Relaxed structures from a DFT study of the bcc Ta(110) / hcp Ru(0001) junction

They can include metastable forms and reference structures, such as a clean host or a free molecule. Learned potentials proposed many of the starting structures, and made any amorphous part.

The stack (Ru55Ta45), relaxed in r2SCAN under constraints:
100
Lattice="4.6788 0 0 -2.3394 14.8725 0 0 0 34" pbc="T T F"
Ta 2.339 0 6.5
Ta 0 1.653 6.5
Ta 2.339 3.305 6.5
Ta 0 4.957 6.5
Ta 2.339 6.61 6.5
Ta 0 8.262 6.5
Ta 2.339 9.915 6.5
Ta 0 11.567 6.5
Ta 2.339 13.22 6.5
Ta 0 0 8.836
Ta 2.339 1.653 8.836
Ta 0 3.305 8.836
Ta 2.339 4.957 8.836
Ta 0 6.61 8.836
Ta 2.339 8.262 8.836
Ta 0 9.915 8.836
Ta 2.339 11.567 8.836
Ta 0 13.22 8.836
Ta 2.319 0 11.162
Ta -0.01 1.653 11.164
Ta 2.345 3.306 11.166
Ta 0.017 4.958 11.166
Ta 2.36 6.61 11.166
Ta 0.014 8.263 11.166
Ta 2.339 9.914 11.165
Ta -0.015 11.566 11.163
Ta 2.317 13.219 11.162
Ta 4.67 0.001 13.484
Ta 2.338 1.654 13.488
Ta 0.009 3.304 13.487
Ta 2.356 4.955 13.483
Ta 0.018 6.61 13.481
Ta 2.354 8.264 13.484
Ta 0.004 9.914 13.487
Ta 2.334 11.565 13.487
Ta -0.01 13.218 13.483
Ta 0.023 1.645 15.834
Ta 2.354 3.294 15.836
Ta 0.002 4.95 15.821
Ta 2.338 6.61 15.813
Ta 0.006 8.269 15.827
Ta 2.358 9.923 15.837
Ta 0.023 11.572 15.83
Ta 2.358 13.22 15.821
Ta 0.02 14.869 15.823
Ru 3.453 1.169 18.101
Ru 1.143 2.526 18.139
Ru 3.514 3.875 18.138
Ru 1.2 5.214 18.101
Ru 3.546 6.55 18.087
Ru 1.193 7.887 18.115
Ru -1.176 9.229 18.145
Ru 1.133 10.58 18.128
Ru -1.233 11.941 18.087
Ru 1.094 13.308 18.064
Ru -1.243 14.676 18.069
Ru 0.356 1.141 20.234
Ru 2.707 10.61 20.245
Ru 0.352 11.965 20.23
Ru -1.996 13.314 20.223
Ru 0.345 14.663 20.224
Ru 2.713 2.498 20.251
Ru 0.39 3.856 20.261
Ru 2.739 5.208 20.259
Ru 0.402 6.551 20.256
Ru 2.737 7.897 20.261
Ru 0.385 9.252 20.259
Ru 3.478 1.139 22.364
Ru 1.146 2.493 22.365
Ru 3.493 3.849 22.367
Ru 1.16 5.202 22.37
Ru 3.502 6.552 22.371
Ru 1.159 7.903 22.369
Ru -1.188 9.258 22.367
Ru 1.143 10.613 22.365
Ru -1.203 11.965 22.364
Ru 1.132 13.314 22.365
Ru -1.206 14.662 22.364
Ru 0.363 1.144 24.501
Ru 2.702 2.497 24.501
Ru 0.363 3.849 24.501
Ru 2.702 5.201 24.501
Ru 0.363 6.553 24.501
Ru 2.702 7.905 24.501
Ru 0.363 9.257 24.501
Ru 2.702 10.609 24.501
Ru 0.363 11.961 24.501
Ru -1.977 13.313 24.501
Ru 0.363 14.665 24.501
Ru 3.481 1.144 26.633
Ru 1.142 2.497 26.633
Ru 3.481 3.849 26.633
Ru 1.142 5.201 26.633
Ru 3.481 6.553 26.633
Ru 1.142 7.905 26.633
Ru -1.197 9.257 26.633
Ru 1.142 10.609 26.633
Ru -1.197 11.961 26.633
Ru 1.142 13.313 26.633
Ru -1.197 14.665 26.633

One of the parted halves (Ta45), relaxed in r2SCAN with the first 18 atoms held:
45
Lattice="4.6788 0 0 -2.3394 14.8725 0 0 0 34" pbc="T T F"
Ta 2.339 0 6.5
Ta 0 1.653 6.5
Ta 2.339 3.305 6.5
Ta 0 4.957 6.5
Ta 2.339 6.61 6.5
Ta 0 8.262 6.5
Ta 2.339 9.915 6.5
Ta 0 11.567 6.5
Ta 2.339 13.22 6.5
Ta 0 0 8.836
Ta 2.339 1.653 8.836
Ta 0 3.305 8.836
Ta 2.339 4.957 8.836
Ta 0 6.61 8.836
Ta 2.339 8.262 8.836
Ta 0 9.915 8.836
Ta 2.339 11.567 8.836
Ta 0 13.22 8.836
Ta 2.339 0 11.155
Ta 0 1.653 11.155
Ta 2.34 3.305 11.155
Ta 0 4.957 11.155
Ta 2.339 6.61 11.155
Ta -0.001 8.262 11.155
Ta 2.339 9.915 11.155
Ta -0.001 11.568 11.155
Ta 2.339 13.22 11.155
Ta 0.001 0 13.496
Ta 2.34 1.653 13.497
Ta 0.001 3.305 13.497
Ta 2.339 4.958 13.496
Ta -0.001 6.61 13.497
Ta 2.338 8.263 13.496
Ta -0.002 9.915 13.495
Ta 2.339 11.568 13.496
Ta 0 13.22 13.496
Ta 2.341 0 15.725
Ta 0.003 1.651 15.725
Ta 2.341 3.306 15.725
Ta 0.001 4.958 15.726
Ta 2.34 6.61 15.725
Ta -0.001 8.264 15.725
Ta 2.34 9.915 15.725
Ta -0.001 11.567 15.725
Ta 2.342 13.221 15.725

One of the parted halves (Ru55), relaxed in r2SCAN with the first 22 atoms held:
55
Lattice="4.6788 0 0 -2.3394 14.8725 0 0 0 34" pbc="T T F"
Ru 0.363 1.144 24.501
Ru 2.702 2.497 24.501
Ru 0.363 3.849 24.501
Ru 2.702 5.201 24.501
Ru 0.363 6.553 24.501
Ru 2.702 7.905 24.501
Ru 0.363 9.257 24.501
Ru 2.702 10.609 24.501
Ru 0.363 11.961 24.501
Ru -1.977 13.313 24.501
Ru 0.363 14.665 24.501
Ru 3.481 1.144 26.633
Ru 1.142 2.497 26.633
Ru 3.481 3.849 26.633
Ru 1.142 5.201 26.633
Ru 3.481 6.553 26.633
Ru 1.142 7.905 26.633
Ru -1.197 9.257 26.633
Ru 1.142 10.609 26.633
Ru -1.197 11.961 26.633
Ru 1.142 13.313 26.633
Ru -1.197 14.665 26.633
Ru 3.484 1.145 18.165
Ru 1.142 2.498 18.166
Ru 3.484 3.85 18.165
Ru 1.141 5.202 18.166
Ru 3.484 6.553 18.165
Ru 1.141 7.907 18.166
Ru -1.196 9.257 18.165
Ru 1.142 10.61 18.166
Ru -1.196 11.961 18.166
Ru 1.144 13.316 18.165
Ru -1.198 14.665 18.166
Ru 0.364 1.145 20.216
Ru 2.703 2.497 20.217
Ru 0.364 3.849 20.216
Ru 2.703 5.201 20.216
Ru 0.363 6.553 20.216
Ru 2.702 7.905 20.217
Ru 0.363 9.257 20.217
Ru 2.703 10.609 20.217
Ru 0.364 11.962 20.217
Ru -1.976 13.313 20.216
Ru 0.364 14.666 20.216
Ru 3.485 1.147 22.367
Ru 1.145 2.499 22.367
Ru 3.485 3.851 22.367
Ru 1.145 5.203 22.367
Ru 3.485 6.555 22.367
Ru 1.145 7.907 22.367
Ru -1.194 9.259 22.367
Ru 1.145 10.611 22.367
Ru -1.194 11.963 22.367
Ru 1.145 13.316 22.367
Ru -1.194 14.668 22.367
